Relaxed structures from a DFT study of these cases:
- an O vacancy with added N near the interface of amorphous Al2O3 on amorphous InGa3Zn2O8
- an O vacancy near the interface of amorphous Al2O3 on amorphous InGa3Zn2O8

They can include metastable forms and reference structures, such as a clean host or a free molecule. Learned potentials proposed many of the starting structures, and made any amorphous part.

A periodic cell (Al52Ga30In10NO157Zn20, charge +4, net moment 1 μB), relaxed in r2SCAN:
270
Lattice="11 0 0 0 11 0 0 0 25.3497" pbc="T T T"
Ga 8.428 3.803 0.14
O 7.878 9.353 0.282
O 0.363 9.889 0.318
In 2.562 3.858 0.394
Zn 7.567 0.331 0.702
Zn 3.658 0.627 0.721
O 5.616 7.133 0.743
Ga 9.639 9.088 0.913
Ga 5.674 5.209 0.966
O 9.012 5.374 1.062
Ga 3.521 7.296 1.088
O 5.846 3.183 1.212
In 0.013 6.17 1.183
O 1.584 7.682 1.255
O 3.758 5.34 1.373
O 9.084 2.694 1.489
Zn 0.024 2.882 1.628
O 3.061 2.291 1.706
O 0.473 1.005 1.752
O 3.395 10.051 1.803
Zn 1.54 9.647 1.92
O 9.057 10.524 2.139
O 6.339 0.382 2.22
O 0.819 4.494 2.317
O 9.904 7.763 2.297
Zn 8.346 6.353 2.617
Ga 6.053 2.12 2.657
O 6.037 5.429 2.87
O 4.012 7.734 2.894
Ga 10.389 0.359 3.093
Zn 8.81 3.51 3.139
O 7.318 7.897 3.14
Zn 4.309 4.584 3.269
In 7.347 9.936 3.386
Ga 2.833 1.971 3.477
Ga 5.699 7.183 3.493
Ga 3.952 9.836 3.535
O 0.451 9.819 3.608
O 4.646 2.643 3.872
Ga 10.701 8.096 3.927
O 7.297 2.502 3.995
O 0.969 6.764 4.004
Ga 1.201 4.869 4.07
O 9.001 5.139 4.058
O 2.955 0.335 4.192
O 9.983 1.781 4.231
Zn 2.793 7.202 4.425
O 5.542 9.739 4.434
O 1.721 2.949 4.554
O 3.134 5.227 4.709
O 8.575 10.61 4.97
Ga 8.288 1.436 5.196
O 3.122 8.921 5.169
Zn 1.695 10.285 5.151
O 5.366 7.203 5.349
Ga 5.537 2.555 5.547
O 9.994 8.01 5.601
Zn 10.834 2.782 5.703
O 0.486 4.691 5.813
In 8.081 4.785 5.84
O 6.093 4.276 5.858
Ga 4.884 8.896 6.083
O 6.671 1.243 6.237
Zn 4.757 5.643 6.155
O 8.877 2.796 6.459
In 2.385 3.885 6.494
Zn 10.757 6.372 6.485
O 0.541 10.383 6.643
O 4.048 2.587 6.724
In 8.89 9.407 6.657
O 4.605 10.546 7.055
O 6.87 9.063 7.206
O 9.099 5.78 7.291
O 0.931 2.523 7.426
O 1.235 7.163 7.453
Ga 6.385 10.872 7.593
Zn 1.454 0.664 7.702
O 3.554 5.274 7.674
Ga 0.732 8.865 7.722
O 6.601 5.848 7.901
O 4.282 8.113 7.948
O 8.485 0.134 8.078
In 8.044 2.225 8.34
Ga 4.364 1.923 8.388
O 10.003 8.99 8.479
N 6.602 4.794 8.573
Zn 2.724 7.054 8.715
Ga 3.825 9.892 8.669
O 6.107 1.447 8.769
O 3.064 0.755 8.852
O 1.99 9.481 8.895
Ga 4.644 4.863 9.106
Zn 9.181 5.326 9.104
In 6.108 7.964 9.059
Ga 0.259 2.802 9.17
O 9.498 3.384 9.388
O 0.106 0.919 9.569
O 5.564 9.965 9.585
O 4.262 3.221 9.735
Ga 9.475 10.946 9.731
O 1.52 3.978 9.825
O 7.826 7.263 9.939
O 4.802 6.396 10.028
Ga 9.498 8.02 9.986
O 10.289 6.407 10.231
Zn 1.79 0.033 10.304
O 8.203 1.165 10.487
Zn 6.279 0.489 10.631
O 2.233 6.975 10.709
Ga 2.858 3.266 10.951
O 9.72 9.573 11.014
O 2.992 9.846 11.246
In 0.802 5.473 11.256
O 2.262 1.645 11.491
In 9.119 2.652 11.72
Zn 7.681 6.343 11.765
Ga 4.232 6.471 11.814
O 10.913 3.649 12.023
O 3.413 4.683 12.029
Ga 2.149 8.413 11.958
O 5.211 1.15 12.079
O 8.105 4.51 12.088
O 5.938 7.068 12.324
Zn 3.647 0.149 12.526
O 10.211 1.072 12.81
Ga 0.999 1.416 12.867
O 8.408 7.898 12.914
Ga 9.778 9.146 12.88
O 0.549 8.342 12.959
O 3.386 7.559 13.073
O 0.722 5.665 13.332
Ga 6.123 1.929 13.444
Ga 6.657 8.32 13.534
O 1.935 10.947 13.498
O 7.975 2.161 13.596
O 5.941 3.746 13.662
Al 0.132 4.083 13.831
Al 7.787 4.145 13.812
Zn 4.069 4.185 13.767
O 6.51 10.119 13.766
O 1.337 2.774 13.99
Al 0.716 7.107 14.287
O 9.696 10.061 14.458
Ga 9.393 0.978 14.601
O 9.502 4.058 14.555
O 7.477 5.658 14.767
Al 3.727 7.556 14.911
O 4.179 5.749 15.011
O 5.486 1.412 15.136
O 5.771 7.655 15.097
O 3.417 9.362 15.128
Al 2.029 10.476 15.178
O 2.067 6.874 15.341
O 10.323 7.318 15.299
Al 6.45 10.895 15.327
O 3.273 3.468 15.499
Al 5.864 5.828 15.623
Al 8.77 6.526 15.709
Al 1.482 2.529 15.793
O 0.803 4.31 15.827
Al 2.503 5.168 15.845
O 8.048 0.424 15.91
O 10.542 1.939 15.851
Al 9.964 9.023 15.948
O 2.313 0.978 16.029
O 8.292 8.251 16.091
O 0.696 9.662 16.055
Al 4.786 2.755 16.174
Al 9.85 3.611 16.36
O 5.839 4.168 16.477
O 5.781 9.84 16.546
Al 6.636 8.25 16.744
Al 4.117 9.408 16.774
O 8.159 2.915 16.949
O 9.054 5.232 16.922
O 4.084 7.678 16.985
O 6.74 6.404 17.178
Al 7.372 4.463 17.352
Al 8.04 1.256 17.484
O 2.608 5.324 17.593
O 4.367 1.985 17.661
O 2.941 10.228 17.669
O 1.605 2.586 17.753
Al 1.194 9.646 17.786
Al 2.75 1.062 17.911
Al 2.931 6.995 18.122
O 10.262 9.13 18.128
O 10.409 3.511 18.198
O 6.618 0.658 18.345
O 1.467 7.973 18.263
Al 1.281 4.333 18.361
O 9.443 0.848 18.493
Al 0.003 1.832 18.55
O 6.959 8.566 18.473
O 0.973 0.234 18.598
O 0.231 5.733 18.748
Al 7.345 6.862 18.936
Al 10.821 7.456 18.912
Al 9.541 5.045 18.997
O 7.612 4.795 19.082
O 9.1 6.875 19.141
Al 5.21 1.599 19.197
Al 6.482 10.093 19.375
Al 9.548 10.281 19.362
O 3.468 0.985 19.674
O 3.599 6.818 19.722
O 4.835 9.367 19.664
O 2.051 4.201 20.033
O 6.043 2.929 20.137
O 6.074 6.455 20.104
O 0.564 1.917 20.27
O 8.055 10.107 20.254
Al 1.107 0.169 20.483
Al 6.237 4.715 20.517
O 5.765 0.473 20.623
Al 5.019 7.844 20.643
O 2.255 9.775 20.618
O 9.834 4.631 20.732
Al 3.07 5.494 20.713
O 0.266 7.541 20.719
Al 3.939 10.544 20.674
O 10.578 10.281 20.777
Al 1.492 3.008 21.233
O 4.453 4.633 21.397
Al 6.624 1.808 21.474
Al 0.088 5.706 21.574
Al 1.907 8.262 21.588
O 1.811 6.346 21.692
O 6.346 8.562 21.66
O 8.323 2.253 21.943
O 3.707 8.122 21.927
Al 7.716 9.54 21.907
O 7.272 4.842 22.031
Al 8.868 4.033 22.105
O 1.123 0.417 22.291
O 2.835 2.424 22.27
O 0.677 4.058 22.371
O 4.039 10.896 22.507
Al 10.749 10.179 22.613
Al 4.247 3.416 22.673
O 9.227 9.043 22.723
O 9.964 6.055 22.847
O 7.202 0.046 22.885
O 5.724 2.461 22.854
Al 2.615 0.803 23.061
O 0.976 8.849 23.071
Al 6.704 5.755 23.45
Al 8.535 1.278 23.451
O 5.114 6.33 23.488
Al 4.34 7.857 23.526
Al 9.362 7.475 23.58
Al 5.484 10.758 23.563
O 9.394 3.692 23.847
O 10.059 0.443 23.9
Al 0.148 3.987 24.021
O 7.691 7.104 24.074
O 5.468 9.109 24.205
O 4.156 3.515 24.44
O 2.228 0.536 24.726
O 3.009 7.924 24.692
O 7.612 1.913 24.837
Al 5.79 2.584 24.764
O 6.764 4.548 24.815
Al 1.204 8.381 24.817
O 5.221 0.848 24.93
O 0.64 2.603 25.038
O 1.052 5.164 24.976
O 10.4 7.721 25.008
Al 6.677 8.172 25.103
Al 0.514 0.742 25.231

A periodic cell (Al52Ga30In10NO157Zn20, charge +4, net moment 1 μB), relaxed in r2SCAN:
270
Lattice="11 0 0 0 11 0 0 0 25.3497" pbc="T T T"
Ga 8.424 3.801 0.138
O 7.87 9.35 0.281
O 0.357 9.886 0.314
In 2.558 3.856 0.39
Zn 7.561 0.332 0.703
Zn 3.653 0.627 0.721
O 5.612 7.128 0.744
Ga 9.632 9.086 0.909
Ga 5.669 5.205 0.969
O 9.004 5.372 1.061
Ga 3.512 7.292 1.089
O 5.841 3.183 1.213
In 0.005 6.168 1.183
O 1.576 7.678 1.255
O 3.751 5.337 1.374
O 9.083 2.692 1.485
Zn 0.023 2.88 1.624
O 0.467 1.002 1.748
O 3.056 2.292 1.706
O 3.388 10.048 1.799
Zn 1.532 9.646 1.917
O 9.05 10.523 2.135
O 6.335 0.389 2.222
O 0.808 4.494 2.32
O 9.894 7.761 2.293
Zn 8.337 6.352 2.615
Ga 6.047 2.126 2.662
O 6.025 5.427 2.877
O 4 7.729 2.894
Ga 10.381 0.358 3.087
Zn 8.814 3.505 3.137
O 7.309 7.893 3.144
Zn 4.294 4.588 3.272
In 7.337 9.934 3.38
Ga 2.825 1.975 3.477
Ga 5.687 7.184 3.496
Ga 3.939 9.836 3.532
O 0.442 9.818 3.602
O 4.638 2.647 3.878
Ga 10.689 8.098 3.924
O 7.29 2.513 3.999
O 0.956 6.764 4.01
Ga 1.188 4.868 4.074
O 8.996 5.137 4.055
O 2.944 0.337 4.186
O 9.972 1.781 4.224
Zn 2.782 7.203 4.43
O 5.53 9.736 4.426
O 1.711 2.949 4.555
O 3.121 5.228 4.715
O 8.561 10.61 4.965
Zn 1.683 10.291 5.147
Ga 8.276 1.434 5.192
O 3.109 8.926 5.164
O 5.343 7.205 5.35
Ga 5.523 2.556 5.556
O 9.97 8.012 5.593
Zn 10.832 2.769 5.701
O 0.471 4.688 5.816
In 8.069 4.776 5.829
O 6.083 4.273 5.885
Ga 4.874 8.905 6.08
O 6.66 1.243 6.239
Zn 4.748 5.644 6.165
O 8.873 2.791 6.455
In 2.372 3.892 6.5
Zn 10.735 6.373 6.471
O 0.512 10.396 6.624
O 4.035 2.597 6.73
In 8.859 9.404 6.652
O 4.579 10.556 7.043
O 6.833 9.07 7.19
O 9.075 5.784 7.281
O 0.928 2.514 7.425
O 1.214 7.174 7.431
Ga 6.354 10.877 7.603
Zn 1.452 0.649 7.706
O 3.54 5.287 7.684
Ga 0.705 8.873 7.698
O 6.562 5.907 7.902
O 4.247 8.129 7.959
O 8.468 0.121 8.085
In 8.045 2.209 8.331
Ga 4.355 1.953 8.401
O 9.981 8.974 8.465
N 6.586 4.864 8.592
Zn 2.687 7.061 8.71
Ga 3.799 9.913 8.66
O 6.101 1.474 8.769
O 3.062 0.779 8.864
O 1.954 9.536 8.856
Ga 4.623 4.899 9.127
Zn 9.158 5.298 9.079
In 6.072 7.989 9.062
Ga 0.255 2.794 9.166
O 9.491 3.37 9.379
O 0.094 0.919 9.575
O 5.553 10.001 9.559
O 4.258 3.248 9.747
Ga 9.467 10.942 9.735
O 1.505 3.98 9.824
O 7.778 7.328 9.962
Ga 9.472 8.021 9.976
O 4.751 6.431 10.062
Zn 1.776 0.041 10.309
O 10.181 6.376 10.271
O 8.197 1.159 10.491
Zn 6.274 0.503 10.628
O 2.097 6.996 10.646
Ga 2.845 3.28 10.956
O 9.736 9.568 11.008
In 0.751 5.473 11.244
O 2.982 9.833 11.224
O 2.262 1.652 11.49
In 9.117 2.64 11.725
Zn 7.744 6.343 11.758
Ga 4.317 6.431 11.878
Ga 2.146 8.381 11.918
O 10.912 3.635 12.025
O 3.426 4.685 12.041
O 5.209 1.136 12.086
O 8.107 4.496 12.091
O 5.997 7.022 12.371
Zn 3.642 0.132 12.511
O 10.214 1.062 12.811
Ga 1.001 1.418 12.866
O 8.445 7.891 12.924
Ga 9.804 9.152 12.876
O 3.401 7.547 13.039
O 0.567 8.348 12.966
O 0.7 5.665 13.324
Ga 6.125 1.917 13.448
O 1.938 10.949 13.491
O 7.976 2.15 13.601
Ga 6.7 8.306 13.557
O 5.941 3.735 13.663
Al 0.131 4.08 13.835
Al 7.786 4.137 13.814
Zn 4.063 4.155 13.776
O 6.529 10.105 13.773
O 1.341 2.774 13.991
Al 0.713 7.105 14.283
O 9.701 10.057 14.461
Ga 9.395 0.97 14.604
O 9.501 4.05 14.558
O 7.481 5.649 14.774
Al 3.731 7.549 14.894
O 4.185 5.742 14.999
O 5.491 1.401 15.14
O 5.774 7.649 15.1
O 3.418 9.353 15.116
Al 2.03 10.47 15.168
O 2.074 6.865 15.321
O 10.33 7.311 15.312
Al 6.458 10.885 15.331
O 3.276 3.461 15.505
Al 5.865 5.822 15.623
Al 8.775 6.518 15.712
Al 1.483 2.523 15.793
O 0.806 4.307 15.825
Al 2.506 5.164 15.842
O 8.053 0.416 15.916
O 10.545 1.934 15.853
O 2.314 0.971 16.026
Al 9.966 9.017 15.952
O 8.29 8.243 16.086
O 0.701 9.656 16.051
Al 4.79 2.746 16.177
Al 9.848 3.604 16.361
O 5.838 4.163 16.479
O 5.782 9.832 16.547
Al 6.636 8.242 16.747
Al 4.116 9.399 16.763
O 9.055 5.225 16.927
O 8.158 2.91 16.951
O 4.083 7.671 16.98
O 6.739 6.397 17.182
Al 7.371 4.458 17.353
Al 8.041 1.251 17.487
O 2.608 5.321 17.589
O 4.368 1.978 17.663
O 2.945 10.221 17.663
O 1.607 2.58 17.751
Al 1.198 9.641 17.781
Al 2.751 1.054 17.908
Al 2.932 6.991 18.121
O 10.26 9.124 18.121
O 10.411 3.504 18.197
O 6.618 0.652 18.346
O 1.467 7.968 18.26
Al 1.282 4.329 18.357
O 9.445 0.842 18.494
Al 0.005 1.825 18.547
O 6.961 8.56 18.474
O 0.975 0.228 18.595
O 0.231 5.727 18.745
Al 7.345 6.856 18.939
Al 10.821 7.45 18.909
Al 9.541 5.04 18.994
O 7.611 4.789 19.084
O 9.1 6.87 19.14
Al 5.209 1.592 19.198
Al 6.482 10.087 19.375
Al 9.547 10.274 19.36
O 3.467 0.977 19.673
O 3.598 6.813 19.721
O 4.836 9.361 19.666
O 2.05 4.196 20.03
O 6.041 2.924 20.137
O 6.073 6.45 20.105
O 0.564 1.911 20.268
O 8.054 10.103 20.254
Al 1.108 0.163 20.481
Al 6.236 4.71 20.517
O 5.764 0.467 20.624
Al 5.019 7.838 20.645
O 2.254 9.769 20.617
O 9.833 4.627 20.73
Al 3.068 5.489 20.711
O 0.266 7.536 20.717
Al 3.939 10.538 20.674
O 10.579 10.273 20.773
Al 1.489 3.003 21.231
O 4.451 4.628 21.395
Al 6.622 1.803 21.475
Al 0.086 5.702 21.572
Al 1.906 8.257 21.587
O 1.81 6.34 21.691
O 6.346 8.557 21.661
O 8.321 2.249 21.942
O 3.705 8.117 21.927
Al 7.714 9.537 21.907
O 7.27 4.838 22.031
Al 8.866 4.029 22.103
O 1.121 0.411 22.289
O 2.833 2.419 22.268
O 0.675 4.054 22.369
O 4.037 10.891 22.508
Al 10.747 10.174 22.61
Al 4.244 3.411 22.671
O 9.225 9.039 22.722
O 9.962 6.051 22.844
O 7.199 0.043 22.885
O 5.722 2.456 22.854
Al 2.612 0.799 23.059
O 0.973 8.843 23.069
Al 6.7 5.751 23.45
Al 8.533 1.276 23.451
O 5.11 6.326 23.488
Al 4.335 7.852 23.527
Al 9.358 7.471 23.578
Al 5.481 10.754 23.564
O 9.391 3.689 23.846
O 10.056 0.44 23.897
Al 0.145 3.985 24.019
O 7.687 7.1 24.073
O 5.463 9.104 24.206
O 4.152 3.511 24.438
O 2.224 0.533 24.725
O 3.003 7.918 24.692
O 7.609 1.912 24.837
Al 5.787 2.582 24.764
O 6.759 4.543 24.815
Al 1.198 8.376 24.816
O 5.218 0.846 24.932
O 0.638 2.601 25.035
O 1.046 5.161 24.976
O 10.395 7.717 25.006
Al 6.672 8.166 25.102
Al 0.51 0.739 25.227

A periodic cell (Al52Ga30In10NO157Zn20, charge +2, net moment 1 μB), relaxed in r2SCAN:
270
Lattice="11 0 0 0 11 0 0 0 25.3497" pbc="T T T"
Ga 8.421 3.815 0.162
O 7.846 9.371 0.28
O 0.373 9.891 0.306
In 2.566 3.852 0.38
Zn 7.28 0.278 0.552
Zn 3.684 0.632 0.705
O 5.609 7.146 0.718
Ga 5.683 5.225 0.949
Ga 9.626 9.112 0.905
O 8.997 5.398 1.066
Ga 3.529 7.305 1.063
O 5.868 3.191 1.204
In 0.01 6.177 1.175
O 1.591 7.681 1.241
O 3.765 5.343 1.346
O 9.094 2.729 1.52
Zn 0.029 2.882 1.632
O 0.487 1.007 1.744
O 3.095 2.293 1.7
O 3.419 10.062 1.799
Zn 1.561 9.647 1.899
O 6.334 0.406 2.246
O 9.098 10.477 2.185
O 0.824 4.5 2.314
O 9.92 7.768 2.278
Zn 8.364 6.365 2.64
Ga 6.094 2.156 2.67
O 6.046 5.44 2.845
O 4.027 7.731 2.872
Ga 10.413 0.363 3.094
O 7.325 7.923 3.087
Zn 8.836 3.539 3.171
Zn 4.312 4.611 3.245
In 7.388 9.96 3.387
Ga 2.876 1.985 3.477
Ga 5.72 7.198 3.468
Ga 3.991 9.85 3.53
O 0.503 9.828 3.602
O 4.675 2.69 3.875
Ga 10.714 8.121 3.905
O 7.311 2.544 4.022
O 0.963 6.765 3.991
Ga 1.221 4.865 4.067
O 8.984 5.163 4.095
O 3.003 0.348 4.193
O 10.004 1.782 4.236
Zn 2.781 7.22 4.381
O 5.578 9.732 4.426
O 1.756 2.959 4.541
O 3.143 5.254 4.679
O 8.559 10.642 5.013
O 3.166 8.914 5.14
Zn 1.748 10.285 5.148
Ga 8.304 1.471 5.229
O 5.447 7.194 5.326
Ga 5.54 2.622 5.57
O 9.992 8.036 5.563
Zn 10.801 2.812 5.731
O 0.5 4.687 5.801
O 6.076 4.349 5.93
In 8.076 4.801 5.9
Zn 4.699 5.705 6.139
Ga 4.932 8.868 6.082
O 6.663 1.299 6.242
Zn 10.764 6.39 6.437
O 8.885 2.819 6.473
In 2.39 3.858 6.5
O 0.588 10.306 6.632
O 4.041 2.537 6.713
In 8.925 9.425 6.684
O 4.612 10.502 7.053
O 6.89 9.084 7.215
O 9.102 5.878 7.265
O 0.93 2.513 7.415
O 1.298 7.09 7.408
Ga 6.406 10.887 7.511
O 3.587 5.208 7.648
Zn 1.371 0.643 7.691
Ga 0.795 8.787 7.721
O 4.337 8.035 7.86
O 8.494 0.192 8.093
Ga 4.299 1.813 8.375
In 7.897 2.329 8.412
O 10.059 8.942 8.426
N 6.674 4.173 8.738
Zn 2.8 6.929 8.7
Ga 3.819 9.821 8.654
O 2.978 0.659 8.805
O 6.005 1.257 8.787
O 2.036 9.322 8.937
Ga 4.839 4.696 8.969
Zn 9.246 5.275 9.06
In 6.067 7.915 9.112
Ga 0.27 2.776 9.172
O 7.286 5.231 9.256
O 9.546 3.333 9.419
O 0.108 0.889 9.547
O 4.158 3.142 9.665
O 5.384 9.813 9.74
Ga 9.422 0.023 9.772
O 1.484 3.999 9.816
O 4.752 6.276 9.902
Ga 9.529 8.074 9.965
O 7.791 7.62 10.09
O 10.26 6.432 10.222
Zn 1.746 10.976 10.296
O 8.124 1.177 10.531
Zn 6.185 0.387 10.637
O 2.266 6.927 10.736
Ga 2.833 3.271 10.918
O 9.804 9.624 11.004
In 0.758 5.47 11.253
O 2.902 9.854 11.311
O 2.219 1.648 11.46
In 9.092 2.691 11.705
Ga 4.182 6.431 11.719
Zn 7.668 6.354 11.67
O 10.907 3.647 12.042
O 3.409 4.65 12.023
Ga 2.132 8.379 11.979
O 5.173 1.149 12.091
O 8.118 4.547 12.114
O 5.896 7.05 12.24
Zn 3.593 0.177 12.534
O 10.182 1.094 12.795
Ga 0.97 1.444 12.847
O 8.393 7.896 12.92
Ga 9.758 9.148 12.869
O 0.528 8.331 12.97
O 3.393 7.527 13.055
O 0.699 5.673 13.331
Ga 6.107 1.945 13.43
Ga 6.62 8.296 13.474
O 1.896 10.99 13.524
O 7.957 2.177 13.597
O 5.932 3.76 13.66
O 6.491 10.1 13.737
Al 0.128 4.09 13.849
Zn 4.055 4.189 13.762
Al 7.781 4.162 13.817
O 1.335 2.78 13.99
Al 0.692 7.105 14.302
O 9.693 10.066 14.451
Ga 9.381 0.984 14.585
O 9.494 4.057 14.564
O 7.465 5.668 14.772
Al 3.718 7.551 14.879
O 4.166 5.746 15.017
O 5.477 1.413 15.126
O 5.747 7.653 15.062
O 3.387 9.355 15.121
Al 2.01 10.49 15.186
O 2.061 6.877 15.334
O 10.305 7.321 15.318
Al 6.437 10.887 15.293
O 3.271 3.467 15.502
Al 5.851 5.83 15.618
Al 8.745 6.54 15.727
O 10.532 1.94 15.844
Al 1.486 2.542 15.791
O 0.809 4.32 15.812
O 8.03 0.421 15.89
Al 2.505 5.176 15.851
O 2.311 0.99 16.042
Al 9.953 9.031 15.957
O 8.273 8.269 16.095
O 0.682 9.676 16.06
Al 4.779 2.75 16.178
Al 9.827 3.603 16.362
O 5.826 4.17 16.475
O 5.757 9.844 16.514
Al 6.609 8.259 16.731
Al 4.097 9.405 16.763
O 8.134 2.905 16.943
O 9.022 5.221 16.913
O 4.093 7.681 17.004
O 6.722 6.418 17.163
Al 7.355 4.455 17.352
Al 8.026 1.245 17.47
O 2.633 5.326 17.595
O 4.366 1.992 17.676
O 2.937 10.239 17.665
O 1.605 2.608 17.756
Al 1.184 9.65 17.794
Al 2.744 1.069 17.919
Al 2.932 6.997 18.146
O 10.269 9.15 18.132
O 10.387 3.506 18.182
O 6.605 0.65 18.332
O 1.48 7.988 18.257
Al 1.283 4.364 18.363
O 9.434 0.852 18.477
Al 10.995 1.845 18.542
O 6.924 8.579 18.46
O 0.971 0.253 18.59
O 0.213 5.757 18.61
Al 9.548 5.088 18.947
Al 7.337 6.88 18.921
Al 10.835 7.467 18.974
O 7.592 4.812 19.073
O 9.081 6.894 19.083
Al 5.214 1.593 19.214
Al 6.472 10.103 19.382
Al 9.55 10.29 19.356
O 3.475 0.974 19.685
O 4.823 9.383 19.661
O 3.569 6.822 19.765
O 6.06 2.941 20.128
O 2.021 4.257 20.056
O 6.074 6.481 20.108
O 8.055 10.096 20.233
O 0.569 1.934 20.255
Al 1.088 0.185 20.482
Al 6.258 4.731 20.509
O 5.81 0.492 20.632
Al 5.01 7.862 20.643
O 2.201 9.766 20.601
O 9.883 4.721 20.673
O 0.269 7.524 20.7
Al 3.875 10.502 20.673
Al 3.058 5.519 20.813
O 10.536 10.367 20.791
Al 1.45 3.045 21.232
O 4.487 4.63 21.394
Al 6.679 1.844 21.46
Al 0.151 5.838 21.533
Al 1.835 8.162 21.53
O 6.338 8.615 21.66
O 8.365 2.33 21.945
O 1.909 6.269 21.914
O 3.695 8.198 21.899
Al 7.732 9.568 21.895
O 7.306 4.875 22.02
Al 8.98 4.179 22.115
O 1.126 0.428 22.292
O 2.813 2.461 22.265
O 0.561 4.008 22.366
O 4.033 10.935 22.491
Al 10.752 10.18 22.598
Al 4.255 3.41 22.651
O 9.223 9.052 22.728
O 5.733 2.453 22.843
O 9.917 6.014 22.81
O 7.245 0.083 22.88
Al 2.609 0.834 23.047
O 0.959 8.845 23.057
Al 8.588 1.365 23.449
Al 6.701 5.772 23.424
O 5.122 6.38 23.459
Al 9.367 7.469 23.549
Al 4.315 7.894 23.49
Al 5.506 10.776 23.489
O 10.08 0.47 23.905
O 9.394 3.693 23.893
Al 0.149 3.981 24.032
O 7.695 7.114 24.06
O 5.464 9.139 24.18
O 4.165 3.492 24.428
O 2.253 0.555 24.721
Al 5.819 2.613 24.743
O 3.014 7.957 24.685
O 7.619 1.951 24.835
O 6.751 4.566 24.798
Al 1.2 8.383 24.79
O 5.302 0.823 24.934
O 1.05 5.163 24.978
O 10.39 7.723 24.991
O 0.666 2.607 25.05
Al 6.664 8.178 25.067
Al 0.525 0.743 25.221
